Relaxed point defects in CuCNS (P63mc)

Each is one defect in a periodic cell, named by the atoms that it adds and removes. Nearby atoms may have rearranged, and its site needn't be the most stable one. Unless it was free, the lattice is the bulk crystal's, which may come from another functional.

Pb in place of one S atom (C14Cu14N14PbS13, charge -2), loosely relaxed in r2SCAN:
56
Lattice="1.8945 9.8439 0 -7.5778 6.5626 0 -1.8945 3.2813 10.9145" pbc="T T T"
N -5.597 5.413 1.737
N -0.07 2.239 1.828
N -1.864 5.54 1.87
N -3.708 8.834 1.868
N -0.087 8.753 1.868
N -1.929 11.918 1.872
N -5.648 12.011 1.878
C -5.558 5.375 2.912
C -1.932 5.552 3.041
C -0.062 8.685 3.039
C -7.659 8.754 2.999
C -3.684 8.817 3.041
C -2.009 11.927 3.042
C -5.664 12.104 3.046
S -3.661 15.259 4.553
S -1.959 5.516 4.683
S -0.001 8.672 4.681
S -3.744 8.78 4.683
S -2.051 11.944 4.685
S -5.717 12.183 4.687
Pb -7.63 8.736 5.315
Cu -3.738 4.27 5.407
Cu -1.908 7.683 5.446
Cu -3.985 10.906 5.448
Cu -5.565 14.382 5.399
Cu -5.447 7.487 5.572
Cu -0.329 10.747 5.611
Cu -7.578 11.25 5.614
N -1.895 7.679 7.324
N -3.957 10.936 7.324
N -1.873 14.094 7.289
N -5.566 14.362 7.284
N -5.106 7.281 7.413
N -0.616 10.604 7.464
N -7.559 11.621 7.454
C -1.885 7.686 8.493
C -3.88 10.935 8.492
C -1.883 14.137 8.459
C -5.615 14.304 8.453
C -5.282 7.399 8.57
C -0.393 10.727 8.612
C -7.548 11.382 8.605
S -1.877 7.653 10.149
S -3.799 10.93 10.143
S -5.672 14.243 10.107
S -1.874 14.193 10.114
S -5.619 7.612 10.179
S -7.555 10.979 10.209
S -7.59 17.495 10.21
Cu -7.534 8.753 10.766
Cu -1.917 5.453 10.877
Cu -3.763 8.739 10.909
Cu -1.925 12.019 10.908
Cu -5.67 12.076 10.91
Cu -7.583 15.302 10.912
Cu -3.757 15.275 10.911

Pb in place of one S atom (C14Cu14N14PbS13, atomic moments summing to 1.1 μB), loosely relaxed in r2SCAN:
56
Lattice="1.8945 9.8439 0 -7.5778 6.5626 0 -1.8945 3.2813 10.9145" pbc="T T T"
N -0.061 2.209 1.769
N -5.642 5.466 1.824
N -1.838 5.517 1.87
N -3.755 8.783 1.866
N -0.037 8.79 1.87
N -1.885 11.935 1.864
N -5.672 11.994 1.866
C -7.642 8.736 2.935
C -5.648 5.448 2.994
C -1.89 5.531 3.038
C -3.768 8.78 3.035
C -0.02 8.752 3.039
C -5.689 12.029 3.034
C -1.924 11.955 3.032
S -3.78 15.246 4.647
S -1.987 5.542 4.685
S 0.004 8.676 4.687
S -3.767 8.805 4.687
S -1.968 12.024 4.681
S -5.674 12.073 4.686
Pb -7.615 8.726 5.231
Cu -3.786 4.343 5.399
Cu -1.914 7.713 5.449
Cu -3.832 10.966 5.448
Cu -5.328 7.429 5.542
Cu -7.613 11.395 5.542
Cu -5.668 14.239 5.454
Cu -0.428 10.674 5.589
N -1.892 7.716 7.315
N -3.863 10.95 7.327
N -1.883 14.155 7.276
N -5.65 14.257 7.326
N -5.327 7.417 7.42
N -7.588 11.357 7.411
N -0.401 10.715 7.459
C -1.896 14.167 8.445
C -1.882 7.702 8.484
C -3.825 10.943 8.496
C -5.659 14.245 8.496
C -5.465 7.515 8.58
C -0.213 10.814 8.61
C -7.556 11.165 8.566
S -1.867 7.651 10.133
S -3.793 10.934 10.149
S -5.666 14.231 10.147
S -1.875 14.195 10.098
S -5.638 7.639 10.217
S -7.551 10.944 10.199
S -7.567 17.498 10.239
Cu -1.908 5.473 10.822
Cu -7.551 8.748 10.848
Cu -3.725 8.747 10.912
Cu -1.917 12.027 10.913
Cu -5.67 12.063 10.905
Cu -7.573 15.289 10.906
Cu -3.755 15.273 10.905

Pb in place of one S atom (C14Cu14N14PbS13, charge +2), loosely relaxed in r2SCAN:
56
Lattice="1.8945 9.8439 0 -7.5778 6.5626 0 -1.8945 3.2813 10.9145" pbc="T T T"
N -0.022 2.203 1.839
N -3.793 8.735 1.843
N -0.032 8.806 1.846
N -5.703 11.999 1.842
N -1.879 11.993 1.847
N -5.682 5.488 1.855
N -1.849 5.522 1.851
C -5.707 5.471 3.021
C -1.86 5.532 3.018
C -3.806 8.734 3.01
C -7.58 8.761 3.005
C -0.019 8.792 3.012
C -5.701 11.98 3.009
C -1.856 12.023 3.012
S -1.942 5.532 4.676
S 0.044 8.701 4.67
S -3.789 8.809 4.669
S -5.619 11.926 4.667
S -1.86 12.134 4.671
S -3.9 15.241 4.681
Cu -3.841 4.474 5.443
Cu -1.896 7.739 5.446
Pb -7.549 8.691 5.381
Cu -3.646 10.981 5.448
Cu -5.738 14.053 5.447
Cu -5.08 7.277 5.606
Cu -0.581 10.597 5.609
Cu -7.581 11.549 5.587
N -3.783 4.4 7.312
N -1.896 7.708 7.32
N -3.771 10.943 7.318
N -5.719 14.184 7.316
N -5.436 7.5 7.419
N -0.223 10.84 7.416
N -7.597 11.104 7.39
C -1.898 7.687 8.489
C -3.786 10.944 8.487
C -5.704 14.207 8.485
C -1.896 14.229 8.481
C -5.56 7.58 8.582
C -0.112 10.893 8.582
C -7.592 11.018 8.559
S -1.902 7.655 10.141
S -3.801 10.938 10.138
S -5.696 14.229 10.138
S -1.896 14.214 10.132
S -5.678 7.646 10.218
S -7.583 10.952 10.196
S -7.592 17.507 10.218
Cu -1.933 5.468 10.892
Cu -7.583 8.753 10.889
Cu -3.776 8.759 10.899
Cu -1.936 12.047 10.895
Cu -5.672 12.058 10.892
Cu -7.594 15.302 10.891
Cu -3.794 15.255 10.893

Pb in place of one S atom (C14Cu14N14PbS13, charge -1, atomic moments summing to 0.6 μB), loosely relaxed in r2SCAN:
56
Lattice="1.8945 9.8439 0 -7.5778 6.5626 0 -1.8945 3.2813 10.9145" pbc="T T T"
Cu -1.84 5.454 -0.001
Cu -0.022 8.747 0
Cu -5.667 12.011 0.004
N -0.073 2.214 1.777
N -5.607 5.403 1.779
N -1.848 5.547 1.87
N -3.742 8.806 1.878
N -0.039 8.793 1.874
N -1.906 11.912 1.861
N -5.674 11.993 1.884
C -7.65 8.738 2.945
C -5.6 5.36 2.952
C -1.917 5.587 3.038
C -3.741 8.795 3.05
C -0.001 8.77 3.043
C -1.975 11.928 3.029
C -5.714 12.032 3.054
S -3.707 15.196 4.595
S -2.027 5.656 4.677
S 0.061 8.738 4.689
S -3.788 8.775 4.697
S -2.058 11.998 4.674
S -5.772 12.073 4.701
Pb -7.625 8.716 5.23
Cu -3.721 4.321 5.395
Cu -5.597 14.257 5.442
Cu -5.484 7.429 5.545
Cu -1.867 7.825 5.451
Cu -3.93 10.941 5.453
Cu -0.43 10.76 5.6
Cu -7.746 11.278 5.562
N -1.852 7.744 7.321
N -3.914 10.949 7.337
N -1.858 14.111 7.274
N -5.619 14.279 7.321
N -5.178 7.306 7.411
N -7.591 11.447 7.426
N -0.443 10.701 7.467
C -1.88 14.142 8.443
C -1.855 7.726 8.49
C -3.855 10.947 8.506
C -5.647 14.255 8.491
C -5.341 7.428 8.567
C -0.247 10.797 8.618
C -7.553 11.231 8.578
S -1.862 7.653 10.14
S -5.664 14.229 10.143
S -1.867 14.195 10.097
S -5.617 7.62 10.189
S -3.791 10.93 10.158
S -7.547 10.95 10.205
S -7.565 17.502 10.241
Cu -1.901 5.473 10.833
Cu -7.527 8.751 10.802
Cu -5.663 12.065 10.912
Cu -3.751 15.275 10.903

Pb in place of one S atom (C14Cu14N14PbS13, charge +1, atomic moments summing to 0.6 μB), loosely relaxed in r2SCAN:
56
Lattice="1.8945 9.8439 0 -7.5778 6.5626 0 -1.8945 3.2813 10.9145" pbc="T T T"
N -0.054 2.208 1.783
N -5.648 5.438 1.867
N -1.814 5.55 1.867
N -3.776 8.764 1.87
N 0 8.822 1.861
N -1.866 11.92 1.861
N -5.696 11.979 1.868
C -7.645 8.735 2.947
C -5.676 5.404 3.034
C -1.874 5.605 3.031
C -3.811 8.76 3.038
C 0.028 8.825 3.027
C -5.745 11.958 3.034
C -1.903 11.952 3.027
S -2.019 5.674 4.68
S -3.843 8.795 4.695
S 0.104 8.762 4.683
S -5.746 11.915 4.693
S -1.979 12.076 4.679
S -3.821 15.188 4.688
Pb -7.647 8.743 5.253
Cu -3.751 4.401 5.396
Cu -1.87 7.893 5.437
Cu -5.676 14.079 5.449
Cu -5.351 7.374 5.545
Cu -3.805 10.955 5.452
Cu -0.627 10.611 5.62
Cu -7.721 11.479 5.576
N -3.734 4.332 7.271
N -1.86 7.797 7.308
N -3.841 10.958 7.328
N -5.695 14.172 7.322
N -5.369 7.414 7.429
N -0.277 10.796 7.436
N -7.62 11.235 7.42
C -1.862 14.182 8.44
C -1.862 7.739 8.476
C -3.809 10.951 8.497
C -5.682 14.195 8.491
C -5.485 7.517 8.59
C -0.124 10.86 8.596
C -7.568 11.081 8.579
S -1.855 7.65 10.123
S -3.783 10.937 10.149
S -5.654 14.223 10.143
S -1.864 14.196 10.092
S -5.62 7.634 10.231
S -7.544 10.925 10.215
S -7.544 17.504 10.23
Cu -1.9 5.477 10.832
Cu -7.521 8.734 10.901
Cu -3.706 8.751 10.908
Cu -1.909 12.028 10.909
Cu -5.659 12.058 10.905
Cu -7.549 15.285 10.907
Cu -3.75 15.265 10.906
